Relaxed point defects in MgBeSe2 (Pna21)

Each is one defect in a periodic cell, named by the atoms that it adds and removes. Nearby atoms may have rearranged, and its site needn't be the most stable one. Unless it was free, the lattice is the bulk crystal's, which may come from another functional.

One Se vacancy (Be16Mg16Se31, charge +2), relaxed in r2SCAN+rVV10:
63
Lattice="-6.7073 -7.9228 6.3808 6.7073 -7.9228 6.3808 -6.7073 7.9228 6.3808" pbc="T T T"
Se 0.697 -2.807 2.541
Se -2.648 -1.128 2.547
Be -0.48 -1.02 3.184
Se -3.635 -3.108 5.442
Se -0.364 -0.806 5.42
Se -4.025 -6.736 5.725
Se -0.681 -5.131 5.73
Se -4.061 1.179 5.726
Se 2.656 -6.762 5.765
Be -6.174 -6.928 6.347
Mg -2.726 -0.914 6.342
Be 0.501 -6.914 6.381
Be -2.821 -4.958 6.365
Be 3.834 -4.948 6.378
Mg 0.599 -2.99 6.353
Be -6.216 1.034 6.358
Be -2.888 2.974 6.401
Mg -6.103 4.93 6.367
Se -6.258 -7.145 8.588
Se 0.337 -7.113 8.602
Se -3.028 -4.78 8.621
Se 3.705 -4.782 8.627
Se -6.309 0.793 8.616
Se -3.019 3.109 8.63
Se -2.674 -9.108 8.93
Se 0.684 -2.814 8.92
Se -2.631 -1.13 8.911
Se 0.692 -10.746 9.008
Mg 2.674 -6.969 9.54
Mg -0.6 -4.946 9.538
Be -3.868 -10.901 9.583
Be 2.94 -10.877 9.577
Be -0.55 -8.891 9.58
Mg -3.93 -6.979 9.598
Be -0.453 -0.994 9.575
Mg -3.968 0.957 9.615
Mg -7.287 3.011 9.55
Mg -7.553 -5.359 9.694
Be -3.293 -2.988 9.733
Be -7.549 -0.543 9.73
Se -3.741 -11.06 11.818
Se -0.434 -8.689 11.822
Se -10.444 -3.128 11.83
Se -3.734 -3.106 11.836
Se -7.104 -0.836 11.813
Se -0.355 -0.825 11.801
Mg 0.597 -10.946 11.858
Se -0.708 -13.07 12.126
Se -4.043 -6.732 12.129
Se -0.7 -5.107 12.103
Se -7.396 -5.102 12.17
Mg -2.792 -8.884 12.726
Be -6.184 -6.931 12.77
Be -2.836 -4.957 12.779
Mg -6.108 -2.991 12.776
Mg -9.494 -0.959 12.768
Mg -2.703 -0.926 12.759
Se -6.312 -7.11 14.995
Se -2.945 -4.782 15.004
Se -2.705 -9.094 15.293
Mg -3.978 -6.92 15.931
Mg -7.38 -5.013 15.907
Be -3.893 -10.904 16.003

One Se vacancy (Be16Mg16Se31, charge -2), loosely relaxed in r2SCAN+rVV10:
63
Lattice="-6.7073 -7.9228 6.3808 6.7073 -7.9228 6.3808 -6.7073 7.9228 6.3808" pbc="T T T"
Se 0.724 -2.774 2.552
Se -2.456 -1.046 2.615
Be -0.14 -0.812 3.394
Se -3.765 -3.116 5.451
Se -0.394 -0.886 5.611
Se 2.648 -6.754 5.727
Se -4.058 1.154 5.709
Se -4.093 -6.728 5.753
Se -0.723 -5.116 5.763
Be 3.842 -4.902 6.335
Be -2.799 2.942 6.318
Be 0.488 -6.917 6.39
Be -2.903 -4.965 6.442
Mg -6.135 -3.041 6.431
Mg -2.773 -0.971 6.408
Be -6.212 0.989 6.377
Mg -6.105 5 6.358
Be -6.276 -6.56 6.5
Mg 0.586 -3.027 6.472
Se 0.391 -7.052 8.638
Se 3.86 -4.798 8.581
Se -6.315 0.803 8.63
Se -2.985 3.108 8.561
Se -3.118 -4.939 8.68
Se 0.783 -10.618 8.807
Se -2.681 -9.063 8.933
Mg -7.02 -5.662 8.861
Se -6.072 -2.893 8.985
Se 0.685 -2.841 9.026
Se -2.658 -1.206 8.969
Be -3.838 -10.897 9.533
Be -0.501 -8.9 9.546
Mg -4.633 -7.254 9.463
Mg 2.796 -6.918 9.516
Be 2.951 -10.793 9.576
Mg -0.741 -4.953 9.579
Be -3.903 -3.033 9.573
Be -7.21 -1.05 9.563
Mg -3.932 0.942 9.552
Mg -7.262 3.015 9.565
Be -0.489 -0.97 9.669
Se -3.804 -11.028 11.803
Se -0.378 -8.769 11.811
Se -10.424 -3.13 11.81
Se -3.702 -3.096 11.839
Se -7.121 -0.812 11.814
Se -0.791 -12.894 11.85
Se -0.348 -0.69 11.907
Se -7.387 -5.197 11.979
Se -4.052 -6.739 12.106
Se -0.684 -5.102 12.15
Mg -6.133 -3.052 12.594
Mg -2.771 -8.858 12.7
Be -6.199 -6.93 12.801
Be -2.868 -4.958 12.775
Mg -9.492 -0.93 12.76
Mg -2.702 -0.923 12.816
Se -6.306 -7.08 15.048
Se -2.934 -4.745 15.035
Se -2.674 -9.079 15.28
Mg -7.279 -4.817 15.725
Be -3.793 -10.927 15.95
Mg -3.939 -6.926 15.962

One Se vacancy (Be16Mg16Se31, charge -1, atomic moments summing to 0.4 μB), relaxed in r2SCAN+rVV10:
63
Lattice="-6.7073 -7.9228 6.3808 6.7073 -7.9228 6.3808 -6.7073 7.9228 6.3808" pbc="T T T"
Se 0.721 -2.75 2.546
Se -2.51 -1.066 2.587
Be -0.291 -0.866 3.332
Se -3.749 -3.115 5.439
Se -0.374 -0.869 5.554
Se 2.659 -6.754 5.721
Se -0.713 -5.115 5.744
Se -4.054 1.154 5.732
Se -4.062 -6.74 5.753
Be -2.799 2.945 6.331
Be 0.495 -6.919 6.374
Be -2.88 -4.952 6.429
Be 3.844 -4.931 6.369
Mg -6.112 -2.966 6.397
Mg 0.607 -3.024 6.44
Mg -2.751 -0.967 6.396
Be -6.214 1.006 6.385
Mg -6.096 4.978 6.354
Be -6.207 -6.713 6.482
Se 0.387 -7.061 8.622
Se 3.838 -4.816 8.609
Se -6.316 0.811 8.634
Se -2.941 3.126 8.587
Se -3.093 -4.911 8.664
Se 0.734 -10.646 8.849
Se -2.715 -9.037 8.936
Se -6.061 -2.896 8.949
Se 0.695 -2.835 9.001
Se -2.649 -1.199 8.957
Mg -7.07 -5.495 9.1
Mg -4.58 -7.153 9.38
Be -3.833 -10.888 9.545
Be -0.524 -8.882 9.549
Mg 2.766 -6.933 9.544
Mg -3.93 0.954 9.539
Mg -7.281 3.024 9.55
Be 2.915 -10.822 9.569
Mg -0.714 -4.95 9.569
Be -3.893 -3.021 9.565
Be -7.213 -1.049 9.563
Be -0.48 -0.972 9.64
Se -3.764 -11.045 11.808
Se -0.394 -8.738 11.804
Se -10.422 -3.134 11.814
Se -3.72 -3.109 11.827
Se -7.105 -0.826 11.81
Se -0.352 -0.717 11.906
Se -0.723 -12.956 12.028
Se -4.071 -6.747 12.048
Se -7.392 -5.188 11.958
Se -0.693 -5.098 12.14
Mg -6.136 -3.056 12.639
Mg -2.783 -8.851 12.698
Be -2.879 -4.966 12.748
Be -6.199 -6.913 12.779
Mg -9.466 -0.953 12.759
Mg -2.729 -0.942 12.784
Se -6.314 -7.074 15.032
Se -2.955 -4.762 15.012
Se -2.669 -9.081 15.277
Mg -3.944 -6.939 15.949
Mg -7.269 -4.855 15.866
Be -3.796 -10.92 15.956

One Mg vacancy (Be16Mg15Se32, charge -2), relaxed in r2SCAN+rVV10:
63
Lattice="-6.7073 -7.9228 6.3808 6.7073 -7.9228 6.3808 -6.7073 7.9228 6.3808" pbc="T T T"
Se 0.697 -2.778 2.535
Se -2.653 -1.156 2.529
Be -0.507 -0.968 3.185
Se -3.724 -3.142 5.436
Se -0.385 -0.84 5.435
Se -4.026 -6.806 5.745
Se -0.693 -5.118 5.717
Se -4.061 1.154 5.711
Se 2.68 -6.754 5.751
Be 0.476 -6.974 6.333
Mg -6.113 -2.996 6.305
Mg -6.101 4.942 6.345
Be -6.212 -6.921 6.374
Be -2.854 -4.972 6.381
Be 3.891 -4.961 6.374
Mg 0.602 -3.003 6.362
Mg -2.757 -0.961 6.356
Be -6.213 1.008 6.383
Be -2.797 2.937 6.356
Se 0.382 -7.07 8.615
Se -6.338 -7.049 8.629
Se -2.967 -4.802 8.622
Se 3.793 -4.776 8.627
Se -6.312 0.849 8.625
Se -2.984 3.118 8.625
Se 0.718 -10.67 8.864
Se -2.645 -9.091 8.91
Se -6.007 -2.783 8.86
Se 0.699 -2.795 8.928
Se -9.355 -1.151 8.936
Se -2.656 -1.168 8.92
Mg -3.957 -6.976 9.545
Mg 2.759 -6.948 9.518
Mg -7.325 3.011 9.534
Be -3.84 -10.887 9.559
Be 2.786 -10.868 9.562
Be -0.448 -8.954 9.563
Mg -0.608 -4.925 9.563
Be -3.864 -2.985 9.63
Be -7.169 -0.98 9.642
Be -0.506 -0.981 9.592
Mg -3.948 0.958 9.578
Mg -7.266 -4.863 9.694
Se -3.733 -11.053 11.818
Se -0.405 -8.728 11.823
Se -3.871 -3.172 11.808
Se -10.441 -3.135 11.816
Se -6.972 -0.897 11.825
Se -0.438 -0.826 11.841
Se -0.681 -13.052 12.042
Se -4.061 -6.771 12.106
Se -0.703 -5.11 12.119
Se -7.382 -5.076 12.195
Be -6.26 -6.877 12.744
Be -2.911 -4.896 12.718
Mg -2.869 -1.076 12.71
Mg -9.301 -1.006 12.704
Mg -2.762 -8.873 12.756
Se -6.319 -7.102 15.012
Se -2.982 -4.778 14.998
Mg -7.259 -4.838 15.805
Mg -3.953 -6.946 15.935
Be -3.835 -10.885 15.958

One Be vacancy (Be15Mg16Se32, charge -2), relaxed in r2SCAN+rVV10:
63
Lattice="-6.7073 -7.9228 6.3808 6.7073 -7.9228 6.3808 -6.7073 7.9228 6.3808" pbc="T T T"
Se 0.679 -2.805 2.534
Se -2.668 -1.18 2.538
Be -0.486 -0.95 3.24
Se -3.742 -3.144 5.423
Se -0.429 -0.83 5.485
Se 2.676 -6.753 5.741
Se -0.64 -5.112 5.718
Se -4.052 1.177 5.702
Se -3.976 -6.734 5.751
Be -2.814 -5.01 6.338
Be 3.878 -4.88 6.343
Mg -6.144 -3.07 6.331
Mg -6.144 4.986 6.325
Be 0.526 -6.929 6.363
Mg 0.587 -2.979 6.365
Mg -2.802 -0.974 6.354
Be -6.205 0.997 6.371
Be -2.851 2.981 6.378
Se -6.363 -7.147 8.645
Se 0.385 -7.104 8.617
Se -2.953 -4.794 8.621
Se 3.734 -4.766 8.623
Se -6.312 0.816 8.62
Se -2.971 3.131 8.621
Se 0.682 -10.74 8.916
Se -2.656 -9.083 8.905
Se -6.022 -2.822 8.913
Se 0.702 -2.827 8.905
Se -2.688 -1.17 8.903
Mg -4.045 -6.967 9.486
Mg 2.773 -6.956 9.508
Mg -7.285 -5.012 9.506
Mg -7.312 2.996 9.536
Be -3.871 -10.877 9.552
Be 2.847 -10.896 9.564
Be -0.507 -8.932 9.569
Mg -0.606 -4.934 9.559
Be -3.861 -2.978 9.564
Be -7.205 -1.019 9.565
Be -0.519 -1.049 9.606
Mg -3.943 0.964 9.57
Se -0.36 -0.852 11.748
Se -3.789 -11.002 11.797
Se -0.37 -8.756 11.818
Se -10.443 -3.118 11.828
Se -3.737 -3.116 11.818
Se -7.066 -0.843 11.807
Se -0.763 -13.004 12.118
Se -4.056 -6.756 12.087
Se -7.41 -5.12 12.1
Se -0.694 -5.131 12.121
Mg -2.752 -8.868 12.727
Be -2.869 -4.959 12.75
Mg -6.102 -3.013 12.738
Mg -9.464 -0.898 12.709
Mg -2.633 -0.942 12.713
Be -6.217 -6.923 12.78
Se -6.327 -7.1 15.006
Se -2.98 -4.813 14.996
Se -2.663 -9.074 15.292
Be -3.849 -10.888 15.965
Mg -3.979 -6.959 16.031
Mg -7.324 -4.948 16.017

One Be vacancy (Be15Mg16Se32, charge -1, atomic moments summing to 0.6 μB), relaxed in r2SCAN+rVV10:
63
Lattice="-6.7073 -7.9228 6.3808 6.7073 -7.9228 6.3808 -6.7073 7.9228 6.3808" pbc="T T T"
Se 0.689 -2.797 2.543
Se -2.659 -1.177 2.546
Be -0.479 -0.943 3.227
Se -3.725 -3.134 5.424
Se -0.393 -0.841 5.469
Se 2.65 -6.793 5.736
Se -3.977 -6.693 5.745
Se -0.633 -5.105 5.72
Se -4.052 1.172 5.709
Mg -2.773 -0.963 6.343
Mg -6.137 5.009 6.341
Be 0.497 -6.94 6.375
Be -2.803 -4.969 6.361
Be 3.822 -4.986 6.396
Mg -6.092 -3.056 6.362
Mg 0.617 -2.989 6.378
Be -6.201 0.995 6.383
Be -2.861 2.976 6.372
Se -6.357 -7.142 8.589
Se 0.378 -7.1 8.623
Se -2.956 -4.79 8.622
Se 3.741 -4.783 8.638
Se -6.323 0.816 8.625
Se -2.985 3.127 8.613
Se 0.688 -10.726 8.917
Se -2.663 -9.081 8.923
Se -6.027 -2.826 8.925
Se 0.695 -2.814 8.927
Se -2.689 -1.169 8.891
Mg -4.043 -6.956 9.496
Mg 2.759 -6.969 9.524
Mg -7.275 -5.013 9.534
Mg -7.312 3 9.536
Be -3.859 -10.883 9.553
Be 2.855 -10.894 9.565
Be -0.508 -8.925 9.576
Mg -0.61 -4.933 9.567
Be -3.859 -2.975 9.563
Be -7.216 -1.015 9.569
Be -0.538 -1.014 9.581
Mg -3.955 0.955 9.556
Se -0.396 -0.792 11.748
Se -3.718 -11.059 11.807
Se -0.37 -8.768 11.826
Se -10.451 -3.114 11.826
Se -3.742 -3.128 11.812
Se -7.098 -0.841 11.814
Se -0.782 -13.011 12.046
Se -4.05 -6.755 12.086
Se -7.409 -5.125 12.111
Se -0.686 -5.115 12.128
Mg -2.75 -8.866 12.734
Mg -6.105 -3.005 12.733
Mg -2.679 -0.973 12.733
Mg -9.487 -0.906 12.736
Be -6.206 -6.928 12.763
Be -2.86 -4.958 12.752
Se -6.312 -7.112 14.989
Se -2.977 -4.802 14.995
Se -2.67 -9.076 15.295
Mg -7.312 -4.948 15.892
Be -3.851 -10.881 15.965
Mg -3.967 -6.948 16.004

One interstitial Se atom (Be16Mg16Se33, charge -2), loosely relaxed in r2SCAN+rVV10:
65
Lattice="-6.7073 -7.9228 6.3808 6.7073 -7.9228 6.3808 -6.7073 7.9228 6.3808" pbc="T T T"
Se 0.73 -2.76 2.511
Be -0.477 -1.016 3.201
Se -3.846 -3.14 5.345
Se -0.465 -0.875 5.476
Se 2.651 -6.796 5.578
Se -0.656 -5.043 5.734
Se -4.096 1.167 5.736
Se -3.955 -6.747 5.75
Be 0.519 -6.925 6.293
Be 3.857 -5.041 6.31
Be -2.837 -4.873 6.324
Mg -5.99 4.856 6.334
Be -6.145 -6.897 6.41
Mg 0.657 -2.949 6.401
Be -6.304 1.048 6.361
Be -2.876 2.907 6.481
Mg -2.913 -1.023 6.567
Mg -6.121 -3.044 6.796
Se -4.928 -1.407 8.388
Se 0.234 -7.116 8.532
Se 3.473 -5.013 8.528
Se -6.293 -7.147 8.649
Se -2.965 -4.639 8.556
Se -6.622 1.161 8.554
Se 0.634 -10.7 8.655
Se -2.992 3.091 8.7
Se -2.72 -9.068 8.926
Se 4.038 -9.045 8.89
Se 0.872 -2.787 8.951
Se -2.047 -0.944 9.014
Mg -4.115 0.836 9.347
Mg -0.582 -4.853 9.415
Se -6.746 -3.499 9.387
Be -7.04 -1.222 9.414
Be 2.722 -10.841 9.477
Be -0.54 -8.995 9.514
Mg -3.936 -6.825 9.508
Be -3.447 -2.626 9.467
Be -3.854 -10.903 9.588
Mg 2.512 -7.106 9.574
Mg -7.409 3.236 9.585
Be -0.05 -0.908 9.687
Mg -7.853 -5.566 9.847
Se -3.662 -3.034 11.689
Se -7.08 -0.759 11.683
Se -3.71 -11.059 11.818
Se -0.329 -8.821 11.772
Se -10.309 -3.171 11.796
Se -0.207 -0.841 11.914
Se -0.705 -5.071 11.959
Se -0.657 -13.039 12.116
Se -4.026 -6.729 12.063
Mg -6.183 -3.116 12.058
Se -7.451 -5.343 12.355
Mg -2.691 -8.858 12.668
Be -2.84 -4.869 12.667
Mg -9.376 -0.974 12.739
Mg -2.671 -0.914 12.674
Be -6.145 -7.047 12.866
Se -2.988 -4.654 14.906
Se -5.979 -7.018 15.102
Se -2.582 -9.143 15.208
Be -3.697 -10.98 15.896
Mg -3.615 -6.916 15.934
Mg -7.238 -4.909 15.892

One interstitial Se atom (Be16Mg16Se33, charge -1, atomic moments summing to 0.7 μB), loosely relaxed in r2SCAN+rVV10:
65
Lattice="-6.7073 -7.9228 6.3808 6.7073 -7.9228 6.3808 -6.7073 7.9228 6.3808" pbc="T T T"
Se 0.723 -2.771 2.556
Be -0.481 -0.983 3.207
Se -3.709 -3.177 5.276
Se -0.431 -0.827 5.465
Se 2.659 -6.821 5.596
Se -0.622 -5.093 5.722
Se -3.974 -6.725 5.807
Se -4.051 1.099 5.777
Be 0.529 -6.949 6.313
Be 3.854 -5.039 6.336
Be -2.778 -4.909 6.345
Be -6.142 -6.888 6.435
Mg -6.068 -2.995 6.401
Mg 0.656 -2.955 6.363
Be -6.259 0.986 6.364
Be -2.856 2.894 6.44
Mg -6.009 4.861 6.385
Mg -2.813 -1.083 6.542
Se -4.744 -1.749 8.313
Se 0.356 -7.151 8.554
Se 3.562 -4.95 8.583
Se -2.874 -4.769 8.585
Se -6.597 0.935 8.589
Se -6.268 -7.085 8.671
Se -3.074 3.016 8.665
Se 0.676 -10.736 8.819
Se 4.087 -9.046 8.833
Se -7.109 -2.931 8.785
Se -2.678 -9.132 8.896
Se 0.785 -2.822 8.926
Se -2.069 -0.99 9.064
Be 2.863 -10.848 9.45
Mg -4.117 0.666 9.381
Be -0.522 -8.96 9.513
Mg -3.88 -6.931 9.525
Mg -0.518 -4.945 9.48
Be -3.326 -2.794 9.501
Be -7.544 -0.908 9.532
Be -3.843 -10.938 9.593
Mg 2.655 -7.082 9.601
Mg -7.344 3.112 9.566
Mg -7.553 -5.175 9.676
Be -0.043 -0.895 9.678
Se -3.706 -3.106 11.702
Se -7.123 -0.816 11.745
Se -3.685 -11.068 11.834
Se -0.386 -8.77 11.752
Se -10.365 -3.205 11.803
Se -0.17 -0.839 11.907
Se -0.66 -5.106 12.027
Se -0.67 -13.082 12.087
Se -3.997 -6.771 12.069
Se -7.388 -5.177 12.196
Mg -6.095 -2.987 12.603
Mg -2.645 -0.952 12.615
Be -2.822 -4.931 12.656
Mg -9.456 -0.998 12.721
Mg -2.703 -8.896 12.805
Be -6.142 -6.955 12.777
Se -2.925 -4.681 14.88
Se -6.153 -6.96 15.021
Se -2.971 -8.936 15.36
Be -3.826 -10.959 15.935
Mg -7.376 -4.924 15.904
Mg -3.901 -6.7 16.025

One interstitial Mg atom (Be16Mg17Se32, charge +2), loosely relaxed in r2SCAN+rVV10:
65
Lattice="-6.7073 -7.9228 6.3808 6.7073 -7.9228 6.3808 -6.7073 7.9228 6.3808" pbc="T T T"
Se 0.682 -2.788 2.567
Be -0.521 -0.986 3.202
Se -3.79 -3.083 5.415
Se -0.387 -0.814 5.432
Se -3.896 4.568 5.356
Se -3.979 -6.789 5.747
Se 2.742 -6.759 5.666
Se -0.676 -5.107 5.73
Se -4.058 1.086 5.762
Be 0.681 -6.9 6.33
Be 3.904 -4.944 6.34
Be -2.906 -4.824 6.3
Mg 0.651 -2.948 6.328
Be -6.205 -6.929 6.411
Mg -6.143 -2.966 6.397
Mg -2.72 -0.989 6.398
Be -6.224 0.971 6.391
Be -2.861 2.884 6.382
Mg -6.185 4.904 6.408
Mg -1.794 -6.927 7.409
Se -6.357 -7.083 8.629
Se 0.437 -7.025 8.644
Se -2.939 -4.866 8.621
Se 3.741 -4.801 8.57
Se -6.333 0.814 8.635
Se -2.966 3.157 8.603
Se -2.651 -9.003 8.791
Se 0.688 -10.691 8.913
Se 4.05 -9.09 8.902
Se 0.696 -2.756 8.871
Se -2.639 -1.2 8.946
Se -6.002 -2.782 8.967
Se -9.378 -1.188 8.994
Be -3.892 -10.916 9.547
Be 2.84 -10.864 9.549
Mg -3.936 0.958 9.478
Mg -7.321 2.986 9.501
Be -0.476 -8.921 9.58
Mg 2.866 -6.95 9.603
Mg -7.327 -4.903 9.551
Be -3.863 -2.931 9.622
Be -7.215 -0.981 9.592
Be -0.484 -0.975 9.58
Mg -4.084 -6.985 9.688
Mg -0.546 -4.81 9.659
Se -3.694 -11.033 11.77
Se -0.423 -8.744 11.802
Se -3.738 -3.141 11.828
Se -0.332 -0.828 11.816
Se -7.138 -0.781 11.886
Se -0.645 -13.047 12.112
Se -7.423 -5.118 12.107
Se -4.067 -6.777 12.195
Se -0.73 -5.148 12.159
Mg -9.624 -1.252 12.455
Mg -6.111 -3.013 12.747
Mg -2.708 -0.973 12.724
Mg -2.753 -8.891 12.803
Be -6.24 -6.914 12.786
Be -2.881 -4.967 12.794
Se -6.35 -7.068 15.022
Se -2.992 -4.778 15.027
Be -3.886 -10.941 15.9
Mg -3.972 -6.957 15.889
Mg -7.312 -4.894 15.937

One interstitial Mg atom (Be16Mg17Se32, charge +1, atomic moments summing to 0.4 μB), loosely relaxed in r2SCAN+rVV10:
65
Lattice="-6.7073 -7.9228 6.3808 6.7073 -7.9228 6.3808 -6.7073 7.9228 6.3808" pbc="T T T"
Se -2.65 -1.179 2.522
Se 0.694 -2.804 2.566
Be -0.503 -0.997 3.187
Se -3.763 -3.089 5.417
Se -0.391 -0.821 5.422
Se -4.128 -6.726 5.642
Se 2.731 -6.765 5.691
Se -0.685 -5.116 5.718
Se -4.059 1.132 5.758
Be 0.659 -6.931 6.313
Be -2.945 -4.892 6.301
Mg 0.61 -2.966 6.349
Be -6.254 -6.906 6.356
Be 3.868 -4.943 6.389
Mg -6.126 -2.989 6.363
Mg -2.733 -0.966 6.381
Be -6.219 0.981 6.392
Be -2.857 2.927 6.39
Mg -6.132 4.922 6.396
Mg -1.727 -6.879 7.518
Se -6.349 -7.09 8.6
Se -2.965 -4.812 8.629
Se 3.742 -4.787 8.617
Se -6.333 0.817 8.63
Se -2.963 3.122 8.623
Se 0.491 -7.064 8.669
Se 0.693 -10.708 8.915
Se -2.679 -9.124 8.896
Se -5.994 -2.803 8.918
Se 0.706 -2.764 8.897
Se -9.36 -1.168 8.947
Se -2.649 -1.179 8.93
Mg -7.307 -4.915 9.544
Mg -3.949 0.951 9.505
Mg -7.321 2.99 9.512
Be -3.878 -10.965 9.612
Be 2.845 -10.879 9.553
Be -0.496 -8.957 9.602
Mg -4.038 -7.01 9.607
Mg 2.892 -6.958 9.611
Mg -0.551 -4.823 9.647
Be -3.868 -2.908 9.616
Be -7.193 -1.007 9.567
Be -0.498 -0.981 9.575
Se -3.744 -11.068 11.831
Se -0.412 -8.749 11.82
Se -10.508 -3.226 11.784
Se -3.746 -3.145 11.826
Se -7.081 -0.825 11.825
Se -0.372 -0.836 11.81
Se -0.711 -13.025 12.109
Se -4.063 -6.769 12.14
Se -7.419 -5.123 12.1
Se -0.708 -5.13 12.149
Mg -9.583 -1.057 12.594
Mg -6.118 -3.012 12.739
Mg -2.73 -0.986 12.729
Mg -2.771 -8.898 12.765
Be -6.233 -6.919 12.757
Be -2.869 -4.967 12.774
Se -6.364 -7.088 14.984
Se -2.984 -4.783 15.007
Be -3.861 -10.902 15.933
Mg -3.995 -6.957 15.862
Mg -7.306 -4.918 15.938

One interstitial Be atom (Be17Mg16Se32, charge +1, atomic moments summing to 0.5 μB), loosely relaxed in r2SCAN+rVV10:
65
Lattice="-6.7073 -7.9228 6.3808 6.7073 -7.9228 6.3808 -6.7073 7.9228 6.3808" pbc="T T T"
Se 0.686 -2.816 2.547
Se -2.675 -1.178 2.559
Be -0.51 -1.025 3.202
Se -3.698 -3.245 5.351
Se -0.443 -0.845 5.444
Se -4.042 -6.806 5.736
Se 2.676 -6.766 5.713
Se -0.671 -5.155 5.724
Se -4.09 1.22 5.683
Mg -6.122 -2.938 6.232
Mg -2.872 -0.916 6.236
Be -2.816 -5.046 6.29
Mg 0.597 -3.001 6.329
Be -6.206 -6.934 6.374
Be 0.522 -6.949 6.364
Be 3.865 -4.955 6.365
Be -6.223 1.015 6.352
Be -2.865 2.976 6.364
Mg -6.102 4.912 6.369
Be -4.036 -2.576 7.799
Se -6.332 -7.131 8.608
Se 0.361 -7.102 8.597
Se 3.762 -4.798 8.606
Se -3.001 -4.714 8.605
Se -6.322 0.825 8.59
Se -2.97 3.13 8.606
Se 0.675 -10.741 8.938
Se -2.664 -9.092 8.903
Se 0.728 -2.823 8.894
Se -9.342 -1.187 8.895
Se -5.977 -2.844 8.953
Se -2.663 -1.201 8.963
Be 2.85 -10.937 9.448
Mg -3.977 -6.979 9.523
Mg 2.731 -6.951 9.51
Mg -0.578 -4.92 9.533
Mg -3.979 0.986 9.533
Mg -7.315 2.981 9.543
Be -3.858 -10.897 9.563
Be -0.516 -8.918 9.557
Mg -7.317 -5.005 9.565
Be -7.206 -0.959 9.551
Be -0.412 -1.05 9.589
Be -3.844 -2.997 9.892
Se -3.738 -11.064 11.8
Se -0.416 -8.712 11.786
Se -10.448 -3.131 11.801
Se -7.073 -0.843 11.785
Se -0.374 -0.843 11.811
Se -3.745 -3.141 11.996
Se -0.676 -13.041 12.118
Se -4.081 -6.774 12.081
Se -7.416 -5.142 12.114
Se -0.717 -5.115 12.085
Mg -2.775 -8.891 12.718
Mg -9.437 -0.992 12.728
Be -6.236 -6.953 12.756
Be -2.847 -5.034 12.78
Mg -6.171 -3.014 12.771
Mg -2.72 -0.925 12.774
Se -6.346 -7.126 15
Se -2.972 -4.864 14.996
Be -3.823 -10.907 15.944
Mg -3.971 -7.014 15.933
Mg -7.322 -4.954 15.935

Se in place of one Mg atom (Be16Mg15Se33, charge +2), loosely relaxed in r2SCAN+rVV10:
64
Lattice="-6.7073 -7.9228 6.3808 6.7073 -7.9228 6.3808 -6.7073 7.9228 6.3808" pbc="T T T"
Se 0.705 -2.798 2.537
Se -2.644 -1.153 2.535
Be -0.481 -1 3.18
Se -3.758 -3.135 5.397
Se -0.411 -0.833 5.423
Se -4.06 -6.762 5.726
Se 2.661 -6.729 5.7
Se -0.717 -5.147 5.701
Se -4.048 1.182 5.728
Mg 0.602 -3.006 6.337
Be -6.221 0.997 6.35
Be -6.215 -6.941 6.366
Be 0.562 -6.836 6.427
Be -2.877 -4.967 6.361
Be 3.857 -4.932 6.365
Mg -6.108 -3.012 6.378
Mg -2.774 -0.964 6.358
Be -2.909 2.988 6.406
Mg -6.094 4.916 6.362
Se -6.322 -7.109 8.603
Se 0.403 -7.067 8.624
Se -2.983 -4.781 8.614
Se 3.731 -4.792 8.603
Se -6.32 0.823 8.59
Se -2.964 3.155 8.621
Se 0.716 -10.704 8.917
Se -2.665 -9.076 8.913
Se -6.027 -2.802 8.945
Se 0.703 -2.8 8.894
Se -9.358 -1.17 8.915
Se -2.666 -1.165 8.93
Be 2.971 -10.891 9.549
Be -0.558 -8.823 9.538
Mg -3.966 -6.953 9.534
Mg -7.323 -4.952 9.478
Mg -0.607 -4.897 9.52
Be -3.878 -2.949 9.481
Be -7.213 -1 9.489
Mg -3.955 0.977 9.517
Mg -7.286 2.998 9.523
Be -3.855 -10.88 9.581
Mg 2.77 -6.946 9.56
Be -0.492 -1.024 9.556
Se -3.739 -11.045 11.807
Se -0.356 -8.773 11.767
Se -10.433 -3.135 11.793
Se -3.712 -3.118 11.834
Se -0.379 -0.853 11.793
Se -7.111 -0.719 11.8
Se -0.689 -13.045 12.102
Se -4.043 -6.779 12.102
Se -7.439 -5.262 12.082
Se -0.734 -5.103 12.082
Mg -2.73 -8.902 12.728
Se -6.099 -2.969 12.722
Be -6.152 -7.015 12.793
Be -2.855 -5.043 12.812
Mg -9.539 -0.971 12.762
Mg -2.703 -0.848 12.772
Se -6.312 -7.119 15.003
Se -2.967 -4.815 15.009
Be -3.852 -10.897 15.929
Mg -3.955 -6.984 15.941
Mg -7.338 -5 15.934
